Relaxed structures from a DFT study of SiMe3Cl adsorbed on bare C54-TiSi2(001)

They can include metastable forms and reference structures, such as a clean host or a free molecule. Learned potentials proposed many of the starting structures, and made any amorphous part.

A slab (C3ClH9Si65Ti32), relaxed in r2SCAN+rVV10 with the first 48 atoms held:
110
Lattice="12.5473 0 0 -1.763 12.492 0 0 0 27" pbc="T T F"
Si 4.962 0.254 5
Ti 2.242 0.781 5
Si 12.07 1.307 5
Si 9.447 1.816 5
Ti 6.727 2.342 5
Si 4.008 2.869 5
Si 1.384 3.377 5
Ti 11.212 3.904 5
Si 8.493 4.43 5
Si 5.869 4.939 5
Ti 3.15 5.465 5
Si 0.43 5.992 5
Si 10.354 6.5 5
Ti 7.635 7.027 5
Si 4.915 7.553 5
Si 2.292 8.062 5
Ti -0.428 8.588 5
Si 9.4 9.115 5
Si 6.776 9.623 5
Ti 4.057 10.15 5
Si 1.337 10.676 5
Si -1.286 11.184 5
Ti 8.542 11.711 5
Si 5.822 12.238 5
Ti 0 0 7.127
Si 9.828 0.527 7.127
Si 7.204 1.035 7.127
Ti 4.485 1.562 7.127
Si 1.765 2.088 7.127
Si 11.689 2.596 7.127
Ti 8.97 3.123 7.127
Si 6.25 3.65 7.127
Si 3.627 4.158 7.127
Ti 0.907 4.684 7.127
Si 10.735 5.211 7.127
Si 8.112 5.719 7.127
Ti 5.392 6.246 7.127
Si 2.673 6.773 7.127
Si 0.049 7.281 7.127
Ti 9.877 7.808 7.127
Si 7.157 8.334 7.127
Si 4.534 8.842 7.127
Ti 1.815 9.369 7.127
Si -0.905 9.896 7.127
Si 9.019 10.404 7.127
Ti 6.299 10.931 7.127
Si 3.58 11.457 7.127
Si 0.956 11.965 7.127
Ti 6.271 0 9.248
Si 8.075 2.036 9.242
Ti 2.699 3.125 9.25
Ti -0.881 6.244 9.247
Si 6.292 7.332 9.243
Ti 8.093 9.369 9.245
Si 3.539 0.58 9.292
Si 0.912 1.071 9.264
Ti 10.763 1.559 9.335
Si 5.427 2.546 9.301
Si -0.039 3.703 9.295
Si 9.875 4.198 9.278
Si 4.483 5.181 9.27
Si 1.854 5.667 9.291
Si 8.939 6.814 9.32
Ti 3.599 7.808 9.344
Si 0.904 8.3 9.261
Si 10.823 8.788 9.293
Si 5.354 9.949 9.286
Si 2.722 10.44 9.262
Si 9.877 11.424 9.264
Si 7.246 11.911 9.284
Ti 7.178 4.686 9.351
Ti 0.026 10.93 9.352
Si 7.718 3.127 11.336
Si 6.651 6.247 11.342
Si 11.284 0.053 11.397
Ti 8.608 0.723 11.383
Ti 0.371 2.39 11.398
Si 10.242 3.044 11.386
Ti 5.038 3.869 11.402
Si 4.129 6.307 11.402
Ti 1.448 6.982 11.39
Ti 5.762 8.647 11.388
Si 3.079 9.327 11.395
Si 0.566 9.409 11.397
Ti 10.415 10.104 11.39
Ti 2.181 11.759 11.389
Si -0.514 12.45 11.398
Si 5.869 1.169 11.48
Si 3.121 1.947 11.474
Si 2.285 4.306 11.474
Si -0.45 5.062 11.459
Ti 9.327 5.486 11.476
Si 11.228 7.434 11.46
Si 8.501 8.204 11.472
Si 7.67 10.562 11.458
Si 4.931 11.307 11.465
H 6.005 3.301 13.684
H 5.734 5.066 13.946
Cl 9.004 5.526 14.118
H 8.757 2.216 14.241
C 6.024 4.121 14.416
H 5.281 3.887 15.184
Si 7.712 4.216 15.206
C 8.563 2.573 15.256
H 7.933 1.836 15.76
H 9.518 2.632 15.781
H 7.144 6.022 16.789
C 7.617 5.041 16.865
H 8.609 5.173 17.298
H 7.024 4.431 17.551

A slab (C3ClH9Si65Ti32), relaxed in r2SCAN+rVV10 with the first 48 atoms held:
110
Lattice="12.5473 0 0 -1.763 12.492 0 0 0 27" pbc="T T F"
Si 4.962 0.254 5
Ti 2.242 0.781 5
Si 12.07 1.307 5
Si 9.447 1.816 5
Ti 6.727 2.342 5
Si 4.008 2.869 5
Si 1.384 3.377 5
Ti 11.212 3.904 5
Si 8.493 4.43 5
Si 5.869 4.939 5
Ti 3.15 5.465 5
Si 0.43 5.992 5
Si 10.354 6.5 5
Ti 7.635 7.027 5
Si 4.915 7.553 5
Si 2.292 8.062 5
Ti -0.428 8.588 5
Si 9.4 9.115 5
Si 6.776 9.623 5
Ti 4.057 10.15 5
Si 1.337 10.676 5
Si -1.286 11.184 5
Ti 8.542 11.711 5
Si 5.822 12.238 5
Ti 0 0 7.127
Si 9.828 0.527 7.127
Si 7.204 1.035 7.127
Ti 4.485 1.562 7.127
Si 1.765 2.088 7.127
Si 11.689 2.596 7.127
Ti 8.97 3.123 7.127
Si 6.25 3.65 7.127
Si 3.627 4.158 7.127
Ti 0.907 4.684 7.127
Si 10.735 5.211 7.127
Si 8.112 5.719 7.127
Ti 5.392 6.246 7.127
Si 2.673 6.773 7.127
Si 0.049 7.281 7.127
Ti 9.877 7.808 7.127
Si 7.157 8.334 7.127
Si 4.534 8.842 7.127
Ti 1.815 9.369 7.127
Si -0.905 9.896 7.127
Si 9.019 10.404 7.127
Ti 6.299 10.931 7.127
Si 3.58 11.457 7.127
Si 0.956 11.965 7.127
Ti 6.276 0.001 9.25
Ti 2.697 3.124 9.239
Ti -0.879 6.245 9.246
Ti 8.087 9.368 9.247
Si 3.535 0.579 9.29
Si 0.905 1.083 9.282
Si 8.064 2.054 9.262
Si 5.431 2.541 9.287
Si -0.03 3.688 9.323
Si 9.884 4.193 9.255
Si 4.483 5.182 9.26
Si 1.851 5.67 9.288
Si 8.933 6.825 9.29
Si 6.301 7.318 9.261
Ti 3.604 7.808 9.349
Si 0.905 8.303 9.264
Si 10.824 8.79 9.289
Si 5.353 9.948 9.29
Si 2.724 10.439 9.262
Ti 0.027 10.931 9.338
Si 9.887 11.418 9.257
Si 7.243 11.912 9.29
Ti 10.755 1.562 9.35
Ti 7.181 4.684 9.35
Si 11.263 0.015 11.374
Ti 8.595 0.731 11.384
Si 3.154 1.949 11.441
Si 10.229 3.091 11.373
Si 7.712 3.162 11.399
Ti 5.044 3.865 11.376
Si 2.288 4.327 11.439
Ti 9.341 5.515 11.389
Si 6.656 6.213 11.395
Si 4.14 6.288 11.402
Ti 1.444 6.98 11.389
Ti 5.756 8.638 11.389
Si 3.067 9.328 11.395
Si 0.552 9.423 11.398
Ti 10.416 10.098 11.392
Ti 2.172 11.755 11.392
Si -0.519 12.415 11.388
Si 5.842 1.176 11.476
Ti 0.401 2.39 11.493
Si -0.473 5.08 11.475
Si 11.247 7.441 11.46
Si 8.507 8.184 11.468
Si 7.671 10.54 11.475
Si 4.913 11.312 11.473
Cl -0.021 2.331 14.091
H 3.297 1.262 14.258
H 2.789 4.285 14.372
H 2.25 0.139 15.142
C 2.758 1.104 15.195
C 2.308 4.167 15.345
H 1.552 4.949 15.447
Si 1.564 2.482 15.518
H 3.493 1.061 16.005
H 3.065 4.319 16.12
C 0.667 2.267 17.13
H 0.171 1.296 17.182
H -0.087 3.044 17.269
H 1.374 2.33 17.961

A slab (C3ClH9Si65Ti32), relaxed in r2SCAN+rVV10 with the first 48 atoms held:
110
Lattice="12.5473 0 0 -1.763 12.492 0 0 0 27" pbc="T T F"
Si 4.962 0.254 5
Ti 2.242 0.781 5
Si 12.07 1.307 5
Si 9.447 1.816 5
Ti 6.727 2.342 5
Si 4.008 2.869 5
Si 1.384 3.377 5
Ti 11.212 3.904 5
Si 8.493 4.43 5
Si 5.869 4.939 5
Ti 3.15 5.465 5
Si 0.43 5.992 5
Si 10.354 6.5 5
Ti 7.635 7.027 5
Si 4.915 7.553 5
Si 2.292 8.062 5
Ti -0.428 8.588 5
Si 9.4 9.115 5
Si 6.776 9.623 5
Ti 4.057 10.15 5
Si 1.337 10.676 5
Si -1.286 11.184 5
Ti 8.542 11.711 5
Si 5.822 12.238 5
Ti 0 0 7.127
Si 9.828 0.527 7.127
Si 7.204 1.035 7.127
Ti 4.485 1.562 7.127
Si 1.765 2.088 7.127
Si 11.689 2.596 7.127
Ti 8.97 3.123 7.127
Si 6.25 3.65 7.127
Si 3.627 4.158 7.127
Ti 0.907 4.684 7.127
Si 10.735 5.211 7.127
Si 8.112 5.719 7.127
Ti 5.392 6.246 7.127
Si 2.673 6.773 7.127
Si 0.049 7.281 7.127
Ti 9.877 7.808 7.127
Si 7.157 8.334 7.127
Si 4.534 8.842 7.127
Ti 1.815 9.369 7.127
Si -0.905 9.896 7.127
Si 9.019 10.404 7.127
Ti 6.299 10.931 7.127
Si 3.58 11.457 7.127
Si 0.956 11.965 7.127
Ti 6.277 0 9.249
Ti 2.7 3.12 9.239
Ti -0.878 6.245 9.247
Ti 8.088 9.367 9.248
Si 3.538 0.575 9.288
Si 0.905 1.083 9.281
Ti 10.755 1.562 9.35
Si 8.065 2.054 9.262
Si 5.431 2.541 9.286
Si -0.029 3.689 9.322
Si 9.884 4.194 9.254
Ti 7.181 4.684 9.35
Si 4.485 5.181 9.261
Si 1.853 5.666 9.289
Si 8.934 6.824 9.291
Si 6.301 7.317 9.261
Ti 3.604 7.808 9.349
Si 0.906 8.302 9.264
Si 10.823 8.789 9.29
Si 5.353 9.948 9.29
Si 2.723 10.44 9.262
Ti 0.026 10.93 9.339
Si 9.886 11.419 9.258
Si 7.244 11.912 9.29
Si 11.268 0.018 11.378
Ti 8.597 0.73 11.384
Si 3.161 1.937 11.439
Si 10.225 3.09 11.369
Si 7.71 3.159 11.399
Ti 5.046 3.863 11.376
Si 2.302 4.316 11.442
Ti 9.341 5.513 11.389
Si 6.654 6.211 11.394
Si 4.138 6.287 11.403
Ti 1.446 6.98 11.387
Ti 5.756 8.638 11.389
Si 3.069 9.329 11.395
Si 0.555 9.421 11.397
Ti 10.417 10.098 11.392
Ti 2.175 11.756 11.394
Si -0.517 12.418 11.386
Si 5.846 1.179 11.474
Ti 0.404 2.394 11.492
Si -0.472 5.077 11.473
Si 11.247 7.438 11.463
Si 8.508 8.183 11.469
Si 7.672 10.54 11.474
Si 4.913 11.312 11.473
Cl 0.017 2.258 14.094
H 2.128 5.088 14.246
H 3.397 2.281 14.394
H 0.563 5.394 15.014
C 1.537 4.921 15.15
C 2.956 2.171 15.387
Si 1.368 3.113 15.515
H 2.802 1.107 15.577
H 2.045 5.41 15.986
H 3.672 2.55 16.122
C 0.489 2.812 17.123
H -0.471 3.33 17.152
H 0.308 1.748 17.283
H 1.097 3.18 17.954

A slab (C3ClH9Si65Ti32), relaxed in r2SCAN+rVV10 with the first 48 atoms held:
110
Lattice="12.5473 0 0 -1.763 12.492 0 0 0 27" pbc="T T F"
Si 4.962 0.254 5
Ti 2.242 0.781 5
Si 12.07 1.307 5
Si 9.447 1.816 5
Ti 6.727 2.342 5
Si 4.008 2.869 5
Si 1.384 3.377 5
Ti 11.212 3.904 5
Si 8.493 4.43 5
Si 5.869 4.939 5
Ti 3.15 5.465 5
Si 0.43 5.992 5
Si 10.354 6.5 5
Ti 7.635 7.027 5
Si 4.915 7.553 5
Si 2.292 8.062 5
Ti -0.428 8.588 5
Si 9.4 9.115 5
Si 6.776 9.623 5
Ti 4.057 10.15 5
Si 1.337 10.676 5
Si -1.286 11.184 5
Ti 8.542 11.711 5
Si 5.822 12.238 5
Ti 0 0 7.127
Si 9.828 0.527 7.127
Si 7.204 1.035 7.127
Ti 4.485 1.562 7.127
Si 1.765 2.088 7.127
Si 11.689 2.596 7.127
Ti 8.97 3.123 7.127
Si 6.25 3.65 7.127
Si 3.627 4.158 7.127
Ti 0.907 4.684 7.127
Si 10.735 5.211 7.127
Si 8.112 5.719 7.127
Ti 5.392 6.246 7.127
Si 2.673 6.773 7.127
Si 0.049 7.281 7.127
Ti 9.877 7.808 7.127
Si 7.157 8.334 7.127
Si 4.534 8.842 7.127
Ti 1.815 9.369 7.127
Si -0.905 9.896 7.127
Si 9.019 10.404 7.127
Ti 6.299 10.931 7.127
Si 3.58 11.457 7.127
Si 0.956 11.965 7.127
Ti 6.271 0.001 9.244
Ti 2.691 3.125 9.241
Ti 11.662 6.246 9.247
Ti 8.089 9.371 9.248
Si 3.539 0.581 9.29
Si 0.907 1.065 9.261
Ti 10.758 1.562 9.349
Si 8.057 2.051 9.254
Si 5.421 2.559 9.316
Si -0.038 3.704 9.287
Si 9.875 4.191 9.261
Si 4.489 5.16 9.282
Si 1.857 5.668 9.29
Si 8.934 6.827 9.288
Si 6.289 7.322 9.256
Ti 3.604 7.805 9.342
Si 0.906 8.298 9.262
Si 10.824 8.79 9.29
Si 5.353 9.951 9.292
Si 2.724 10.436 9.263
Ti 0.026 10.93 9.348
Si 9.876 11.421 9.261
Si 7.243 11.913 9.291
Ti 7.185 4.685 9.352
Si 11.283 0.035 11.395
Ti 8.601 0.734 11.386
Si 3.087 1.927 11.449
Ti 0.349 2.383 11.382
Si 10.24 3.089 11.402
Si 7.729 3.16 11.368
Si 2.233 4.311 11.448
Ti 9.345 5.518 11.379
Si 6.675 6.236 11.374
Si 4.148 6.31 11.389
Ti 1.453 6.98 11.395
Ti 5.76 8.642 11.391
Si 3.076 9.318 11.395
Si 0.563 9.41 11.395
Ti 10.423 10.102 11.389
Ti 2.178 11.754 11.384
Si -0.512 12.45 11.4
Si 5.849 1.178 11.453
Ti 5 3.845 11.486
Si -0.456 5.07 11.47
Si 11.263 7.426 11.471
Si 8.511 8.199 11.474
Si 7.675 10.55 11.474
Si 4.922 11.312 11.469
Cl 5.242 4.133 14.101
H 4.177 0.897 14.236
H 7.171 1.186 14.17
H 7.986 2.533 14.992
C 7.212 1.77 15.094
C 4.155 1.323 15.242
H 3.187 1.805 15.385
Si 5.555 2.513 15.462
H 7.498 1.097 15.907
H 4.247 0.506 15.963
C 5.522 3.365 17.112
H 6.319 4.107 17.188
H 4.569 3.869 17.281
H 5.665 2.633 17.91

A slab (C3ClH9Si65Ti32), relaxed in r2SCAN+rVV10 with the first 48 atoms held:
110
Lattice="12.5473 0 0 -1.763 12.492 0 0 0 27" pbc="T T F"
Si 4.962 0.254 5
Ti 2.242 0.781 5
Si 12.07 1.307 5
Si 9.447 1.816 5
Ti 6.727 2.342 5
Si 4.008 2.869 5
Si 1.384 3.377 5
Ti 11.212 3.904 5
Si 8.493 4.43 5
Si 5.869 4.939 5
Ti 3.15 5.465 5
Si 0.43 5.992 5
Si 10.354 6.5 5
Ti 7.635 7.027 5
Si 4.915 7.553 5
Si 2.292 8.062 5
Ti -0.428 8.588 5
Si 9.4 9.115 5
Si 6.776 9.623 5
Ti 4.057 10.15 5
Si 1.337 10.676 5
Si -1.286 11.184 5
Ti 8.542 11.711 5
Si 5.822 12.238 5
Ti 0 0 7.127
Si 9.828 0.527 7.127
Si 7.204 1.035 7.127
Ti 4.485 1.562 7.127
Si 1.765 2.088 7.127
Si 11.689 2.596 7.127
Ti 8.97 3.123 7.127
Si 6.25 3.65 7.127
Si 3.627 4.158 7.127
Ti 0.907 4.684 7.127
Si 10.735 5.211 7.127
Si 8.112 5.719 7.127
Ti 5.392 6.246 7.127
Si 2.673 6.773 7.127
Si 0.049 7.281 7.127
Ti 9.877 7.808 7.127
Si 7.157 8.334 7.127
Si 4.534 8.842 7.127
Ti 1.815 9.369 7.127
Si -0.905 9.896 7.127
Si 9.019 10.404 7.127
Ti 6.299 10.931 7.127
Si 3.58 11.457 7.127
Si 0.956 11.965 7.127
Ti 6.271 -0.001 9.25
Ti 2.698 3.124 9.248
Ti 11.662 6.248 9.247
Ti 8.085 9.367 9.24
Si 3.542 0.58 9.29
Si 0.898 1.075 9.256
Ti 10.758 1.562 9.338
Si 8.06 2.054 9.262
Si 5.432 2.544 9.29
Si -0.039 3.704 9.289
Si 9.879 4.191 9.266
Ti 7.18 4.684 9.348
Si 4.484 5.174 9.261
Si 1.851 5.667 9.29
Si 8.932 6.824 9.291
Si 6.301 7.31 9.259
Ti 3.604 7.808 9.349
Si 0.902 8.296 9.253
Si 10.814 8.805 9.322
Si 5.355 9.949 9.288
Si 2.72 10.437 9.261
Si 9.881 11.408 9.28
Si 7.25 11.912 9.289
Ti 0.03 10.929 9.352
Si 11.299 0.072 11.382
Ti 8.611 0.737 11.387
Ti 0.368 2.396 11.388
Si 10.232 3.071 11.4
Si 7.718 3.166 11.396
Ti 5.029 3.854 11.388
Ti 9.341 5.514 11.393
Si 6.642 6.201 11.394
Si 4.127 6.28 11.394
Ti 1.446 6.977 11.389
Si 8.487 8.166 11.45
Ti 5.741 8.624 11.381
Si 3.082 9.333 11.4
Si 0.567 9.397 11.368
Si 7.623 10.546 11.441
Ti 2.191 11.762 11.381
Si -0.48 12.478 11.374
Si 5.873 1.181 11.473
Si 3.112 1.954 11.477
Si 2.28 4.307 11.469
Si -0.463 5.059 11.464
Si 11.258 7.421 11.472
Ti 10.387 10.107 11.485
Si 4.942 11.317 11.477
Cl 10.777 10.001 14.098
H 11.997 0.959 14.211
H 7.772 11.639 14.235
H 0.909 0.529 15.117
C 12.366 0.554 15.157
C 8.053 11.297 15.234
H 7.671 10.282 15.355
Si 9.885 11.368 15.476
H 12.067 1.238 15.957
H 7.559 11.941 15.968
C 10.41 10.681 17.119
H -1.05 10.665 17.214
H 10.041 9.663 17.256
H 10.009 11.299 17.927

A slab (C3ClH9Si65Ti32), relaxed in r2SCAN+rVV10 with the first 48 atoms held:
110
Lattice="12.5473 0 0 -1.763 12.492 0 0 0 27" pbc="T T F"
Si 4.962 0.254 5
Ti 2.242 0.781 5
Si 12.07 1.307 5
Si 9.447 1.816 5
Ti 6.727 2.342 5
Si 4.008 2.869 5
Si 1.384 3.377 5
Ti 11.212 3.904 5
Si 8.493 4.43 5
Si 5.869 4.939 5
Ti 3.15 5.465 5
Si 0.43 5.992 5
Si 10.354 6.5 5
Ti 7.635 7.027 5
Si 4.915 7.553 5
Si 2.292 8.062 5
Ti -0.428 8.588 5
Si 9.4 9.115 5
Si 6.776 9.623 5
Ti 4.057 10.15 5
Si 1.337 10.676 5
Si -1.286 11.184 5
Ti 8.542 11.711 5
Si 5.822 12.238 5
Ti 0 0 7.127
Si 9.828 0.527 7.127
Si 7.204 1.035 7.127
Ti 4.485 1.562 7.127
Si 1.765 2.088 7.127
Si 11.689 2.596 7.127
Ti 8.97 3.123 7.127
Si 6.25 3.65 7.127
Si 3.627 4.158 7.127
Ti 0.907 4.684 7.127
Si 10.735 5.211 7.127
Si 8.112 5.719 7.127
Ti 5.392 6.246 7.127
Si 2.673 6.773 7.127
Si 0.049 7.281 7.127
Ti 9.877 7.808 7.127
Si 7.157 8.334 7.127
Si 4.534 8.842 7.127
Ti 1.815 9.369 7.127
Si -0.905 9.896 7.127
Si 9.019 10.404 7.127
Ti 6.299 10.931 7.127
Si 3.58 11.457 7.127
Si 0.956 11.965 7.127
Si 9.88 4.196 9.24
Ti -0.877 6.247 9.244
Ti 8.086 9.369 9.24
Si 9.893 11.407 9.244
Ti 4.528 12.483 9.24
Si 3.553 0.538 9.254
Si 0.901 1.079 9.294
Si 8.067 2.055 9.25
Si 5.416 2.541 9.316
Ti 2.705 3.124 9.31
Si -0.022 3.68 9.344
Si 4.492 5.182 9.286
Si 1.846 5.68 9.289
Si 8.934 6.824 9.284
Si 6.291 7.326 9.254
Ti 3.602 7.809 9.312
Si 0.9 8.305 9.259
Si 10.822 8.793 9.285
Si 5.352 9.935 9.286
Si 2.74 10.422 9.26
Ti 0.025 10.92 9.323
Si 7.245 11.915 9.288
Ti 10.752 1.56 9.36
Ti 7.183 4.688 9.352
Si 3.244 1.754 11.34
Si 10.233 3.111 11.343
Si 9.47 12.478 11.347
Ti 8.574 0.73 11.377
Si 7.705 3.159 11.359
Ti 9.354 5.513 11.377
Si 6.64 6.234 11.364
Si 4.066 6.337 11.386
Ti 1.429 6.989 11.389
Si 11.218 7.466 11.429
Si 8.534 8.166 11.443
Ti 5.77 8.642 11.398
Si 3.083 9.27 11.38
Si 0.56 9.444 11.376
Ti 10.411 10.1 11.397
Ti 2.194 11.72 11.391
Si -0.526 12.377 11.385
Si 5.868 1.145 11.48
Ti 5.008 3.849 11.465
Si -0.451 5.071 11.468
Si 7.659 10.544 11.464
Si 4.915 11.284 11.452
Ti 0.365 2.356 11.567
Si 2.324 4.309 11.583
H 5.991 3.79 13.361
Cl -0.156 2.334 13.811
Si 3.298 3.741 13.777
C 5.167 4.16 14.011
H 5.329 5.226 14.161
H 2.259 1.518 14.414
H 4.035 1.46 14.409
H 2.622 6.059 14.401
C 3.163 2.075 14.649
H 1.362 4.879 14.825
C 2.439 5.06 14.809
H 5.398 3.637 14.945
H 3.168 2.265 15.727
H 2.811 5.042 15.838

A slab (C3ClH9Si65Ti32), relaxed in r2SCAN+rVV10 with the first 48 atoms held:
110
Lattice="12.5473 0 0 -1.763 12.492 0 0 0 27" pbc="T T F"
Si 4.962 0.254 5
Ti 2.242 0.781 5
Si 12.07 1.307 5
Si 9.447 1.816 5
Ti 6.727 2.342 5
Si 4.008 2.869 5
Si 1.384 3.377 5
Ti 11.212 3.904 5
Si 8.493 4.43 5
Si 5.869 4.939 5
Ti 3.15 5.465 5
Si 0.43 5.992 5
Si 10.354 6.5 5
Ti 7.635 7.027 5
Si 4.915 7.553 5
Si 2.292 8.062 5
Ti -0.428 8.588 5
Si 9.4 9.115 5
Si 6.776 9.623 5
Ti 4.057 10.15 5
Si 1.337 10.676 5
Si -1.286 11.184 5
Ti 8.542 11.711 5
Si 5.822 12.238 5
Ti 0 0 7.127
Si 9.828 0.527 7.127
Si 7.204 1.035 7.127
Ti 4.485 1.562 7.127
Si 1.765 2.088 7.127
Si 11.689 2.596 7.127
Ti 8.97 3.123 7.127
Si 6.25 3.65 7.127
Si 3.627 4.158 7.127
Ti 0.907 4.684 7.127
Si 10.735 5.211 7.127
Si 8.112 5.719 7.127
Ti 5.392 6.246 7.127
Si 2.673 6.773 7.127
Si 0.049 7.281 7.127
Ti 9.877 7.808 7.127
Si 7.157 8.334 7.127
Si 4.534 8.842 7.127
Ti 1.815 9.369 7.127
Si -0.905 9.896 7.127
Si 9.019 10.404 7.127
Ti 6.299 10.931 7.127
Si 3.58 11.457 7.127
Si 0.956 11.965 7.127
Si 1.839 5.718 9.25
Ti 11.652 6.255 9.242
Ti 8.098 9.361 9.242
Ti 6.266 0.002 9.297
Si 3.559 0.554 9.27
Si 0.902 1.048 9.266
Si 8.06 2.066 9.299
Si 5.424 2.607 9.283
Si -0.038 3.717 9.274
Si 9.86 4.2 9.251
Ti 7.18 4.694 9.29
Si 4.468 5.201 9.287
Si 8.928 6.811 9.294
Si 6.322 7.296 9.26
Ti 3.601 7.813 9.301
Si 0.883 8.31 9.254
Si 10.822 8.801 9.295
Si 5.382 9.893 9.257
Si 2.749 10.392 9.258
Ti 0.036 10.935 9.333
Si 9.867 11.421 9.258
Si 7.229 11.931 9.33
Ti 10.767 1.559 9.355
Ti 2.684 3.117 9.351
Si 5.665 1.369 11.35
Ti 0.327 2.386 11.346
Si 10.197 3.072 11.349
Si 2.1 4.53 11.333
Si 5.033 11.075 11.343
Ti 2.22 11.709 11.335
Si 11.295 0.035 11.375
Si 7.653 3.267 11.379
Ti 9.349 5.494 11.413
Si 6.695 6.121 11.367
Si 4.133 6.424 11.379
Ti 1.403 7.02 11.4
Si 8.527 8.147 11.439
Ti 5.829 8.6 11.408
Si 3.078 9.23 11.398
Si 0.539 9.457 11.372
Ti 10.383 10.098 11.401
Si 7.675 10.562 11.448
Si -0.462 12.448 11.415
Ti 4.991 3.934 11.474
Si -0.489 5.051 11.46
Si 11.226 7.434 11.457
Ti 8.531 0.749 11.575
Si 3.067 1.793 11.614
H 5.613 3.339 13.696
H 4.36 4.651 13.666
Cl 8.531 0.758 13.855
Si 3.286 2.344 13.898
C 4.635 3.67 14.088
H 1.376 3.907 14.343
H 4.87 0.477 14.383
H 0.908 2.221 14.615
H 1.422 12.465 14.642
C 1.717 2.949 14.741
C 3.897 0.795 14.769
H 4.833 3.875 15.145
H 4.01 0.971 15.843
H 1.874 3.068 15.818

A slab (C3ClH9Si65Ti32), relaxed in r2SCAN+rVV10 with the first 48 atoms held:
110
Lattice="12.5473 0 0 -1.763 12.492 0 0 0 27" pbc="T T F"
Si 4.962 0.254 5
Ti 2.242 0.781 5
Si 12.07 1.307 5
Si 9.447 1.816 5
Ti 6.727 2.342 5
Si 4.008 2.869 5
Si 1.384 3.377 5
Ti 11.212 3.904 5
Si 8.493 4.43 5
Si 5.869 4.939 5
Ti 3.15 5.465 5
Si 0.43 5.992 5
Si 10.354 6.5 5
Ti 7.635 7.027 5
Si 4.915 7.553 5
Si 2.292 8.062 5
Ti -0.428 8.588 5
Si 9.4 9.115 5
Si 6.776 9.623 5
Ti 4.057 10.15 5
Si 1.337 10.676 5
Si -1.286 11.184 5
Ti 8.542 11.711 5
Si 5.822 12.238 5
Ti 0 0 7.127
Si 9.828 0.527 7.127
Si 7.204 1.035 7.127
Ti 4.485 1.562 7.127
Si 1.765 2.088 7.127
Si 11.689 2.596 7.127
Ti 8.97 3.123 7.127
Si 6.25 3.65 7.127
Si 3.627 4.158 7.127
Ti 0.907 4.684 7.127
Si 10.735 5.211 7.127
Si 8.112 5.719 7.127
Ti 5.392 6.246 7.127
Si 2.673 6.773 7.127
Si 0.049 7.281 7.127
Ti 9.877 7.808 7.127
Si 7.157 8.334 7.127
Si 4.534 8.842 7.127
Ti 1.815 9.369 7.127
Si -0.905 9.896 7.127
Si 9.019 10.404 7.127
Ti 6.299 10.931 7.127
Si 3.58 11.457 7.127
Si 0.956 11.965 7.127
Ti 2.68 3.135 9.243
Si 9.886 4.176 9.247
Ti 6.25 0.013 9.301
Si 3.544 0.592 9.287
Si 0.904 1.079 9.25
Ti 10.765 1.564 9.33
Si 8.043 2.075 9.301
Si 5.417 2.612 9.262
Si -0.042 3.701 9.286
Ti 7.184 4.682 9.272
Si 4.459 5.2 9.267
Si 1.852 5.683 9.286
Ti -0.881 6.245 9.254
Si 8.935 6.775 9.288
Si 6.32 7.284 9.299
Ti 3.6 7.807 9.325
Si 0.906 8.297 9.261
Si 10.836 8.787 9.299
Ti 8.105 9.349 9.316
Si 5.393 9.887 9.272
Si 2.731 10.408 9.262
Ti 0.034 10.941 9.347
Si 9.875 11.441 9.257
Si 7.204 11.981 9.279
Si 10.205 3.025 11.337
Si 7.615 10.763 11.319
Si 4.972 11.074 11.338
Si 11.342 0.09 11.369
Si 5.686 1.409 11.355
Ti 0.393 2.401 11.391
Si 7.637 3.305 11.388
Ti 4.97 3.909 11.417
Si 2.271 4.349 11.438
Si -0.444 5.036 11.443
Ti 9.357 5.444 11.403
Si 6.738 6.06 11.386
Si 4.163 6.374 11.382
Ti 1.425 6.983 11.398
Si 3.03 9.264 11.39
Si 0.505 9.398 11.4
Ti 10.426 10.147 11.368
Ti 2.205 11.746 11.358
Si -0.433 12.483 11.383
Si 3.091 1.955 11.477
Si 11.171 7.423 11.479
Si 8.581 8.103 11.536
Ti 5.826 8.609 11.476
Ti 8.514 0.753 11.565
H 5.542 7.936 13.643
Si 8.06 8.473 13.817
Cl 8.53 0.735 13.852
H 5.834 9.703 13.888
C 6.193 8.695 14.12
H 8.05 6.027 14.342
H 8.551 10.899 14.253
H 10.022 9.908 14.376
H 9.663 6.73 14.572
C 8.946 9.939 14.593
C 8.591 6.905 14.707
H 5.991 8.537 15.184
H 8.849 9.908 15.684
H 8.399 6.989 15.781
